Relaxed crystal structures

CsH (P63/mmc), relaxed in r2SCAN:
{"group": "P6_3/mmc", "cell": {"a": 5.341, "c": 6.35}, "sites": [["Cs", "2c", "1/3", "2/3", 0.25], ["H", "2d", "1/3", "2/3", 0.75]]}

CsH (I4/mcm), relaxed in r2SCAN:
{"group": "I4/mcm", "cell": {"a": 10.576, "c": 6.322}, "sites": [["Cs", "8h", 0.1475, 0.6475, 0], ["H", "8h", 0.3542, 0.8542, 0]]}

CsH (Cmme), relaxed in r2SCAN:
{"group": "Cmme", "cell": {"a": 6.326, "b": 16.663, "c": 9.496}, "sites": [["Cs", "4g", 0, 0.25, 0.3359], ["Cs", "8m", 0, 0.0932, 0.8351], ["H", "4g", 0, 0.25, 0.6608], ["H", "8m", 0, 0.0939, 0.16]]}

CsH (Ibam), relaxed in r2SCAN:
{"group": "Ibam", "cell": {"a": 22.108, "b": 9.364, "c": 6.331}, "sites": [["Cs", "8j", 0.0704, 0.833, 0], ["Cs", "8j", 0.19, 0.334, 0], ["H", "8j", 0.0707, 0.1622, 0], ["H", "8j", 0.1904, 0.6636, 0]]}

Cs3H2 (R32), relaxed in r2SCAN:
{"group": "R32", "cell": {"a": 8.123, "c": 22.929}, "sites": [["Cs", "9d", 0.4102, 0, 0], ["Cs", "9e", 0.6798, 0, 0.5], ["H", "6c", 0, 0, 0.2402], ["H", "6c", 0, 0, 0.4205]]}

CsF (I4/mcm), no spin, relaxed in r2SCAN:
{"group": "I4/mcm", "cell": {"a": 9.974, "c": 5.953}, "sites": [["Cs", "8h", 0.1484, 0.6484, 0], ["F", "8h", 0.3553, 0.8553, 0]]}

CsH (I4/m), relaxed in r2SCAN:
{"group": "I4/m", "cell": {"a": 12.172, "c": 4.231}, "sites": [["Cs", "8h", 0.2312, 0.0932, 0], ["H", "8h", 0.4062, 0.2718, 0]]}
